Relaxed crystal structures

LaMoO4 (P21/c), relaxed in r2SCAN:
{"group": "P2_1/c", "cell": {"a": 6.185, "b": 6.025, "c": 11.824, "beta": 101.12}, "sites": [["La", "4e", 0.3053, 0.5076, 0.275], ["Mo", "4e", 0.1463, -0.0488, 0.0927], ["O", "4e", 0.8576, 0.1378, 1.0634], ["O", "4e", -0.0071, 0.2771, 0.316], ["O", "4e", 0.312, 0.1934, 0.1372], ["O", "4e", 0.4051, 0.7664, 0.1453]]}

LaSbO4 (P21/c), no spin, relaxed in r2SCAN:
{"group": "P2_1/c", "cell": {"a": 7.15, "b": 5.312, "c": 9.716, "beta": 91.65}, "sites": [["La", "4e", 0.3721, 0.3968, 0.342], ["Sb", "4e", 0.1145, -0.0318, 0.1409], ["O", "4e", 0.8888, 0.1501, 1.0533], ["O", "4e", 0.0727, 0.2015, 0.3003], ["O", "4e", 0.3369, 0.1808, 0.0947], ["O", "4e", 0.3167, 0.7559, 0.2158]]}

LaSbO4 (P21/c), no spin, relaxed in r2SCAN:
{"group": "P2_1/c", "cell": {"a": 6.263, "b": 6.103, "c": 12.23, "beta": 98.12}, "sites": [["La", "4e", 0.3017, 0.482, 0.2692], ["Sb", "4e", 0.1697, -0.0663, 0.1], ["O", "4e", 0.8807, 0.1019, 1.06], ["O", "4e", -0.0219, 0.2762, 0.2986], ["O", "4e", 0.3392, 0.1809, 0.1502], ["O", "4e", 0.4147, 0.7432, 0.1361]]}

SnSi2O6 (C2/c), relaxed in r2SCAN:
{"group": "C2/c", "cell": {"a": 11.958, "b": 8.552, "c": 9.97, "beta": 117.76}, "sites": [["Sn", "4c", 0.25, 0.25, 0], ["Sn", "4e", 0, 0.95, 0.25], ["Si", "8f", 0.1936, 0.5102, 0.2005], ["Si", "8f", 0.9864, 0.2642, 0.0273], ["O", "8f", 0.3064, 0.4133, 0.1825], ["O", "8f", 0.4479, 0.2678, 0.0865], ["O", "8f", 0.4652, 0.6055, 0.0921], ["O", "8f", 0.2381, 0.5763, 0.3657], ["O", "8f", 0.1458, 0.6469, 0.0734], ["O", "8f", 0.0837, 0.3801, 0.1576]]}
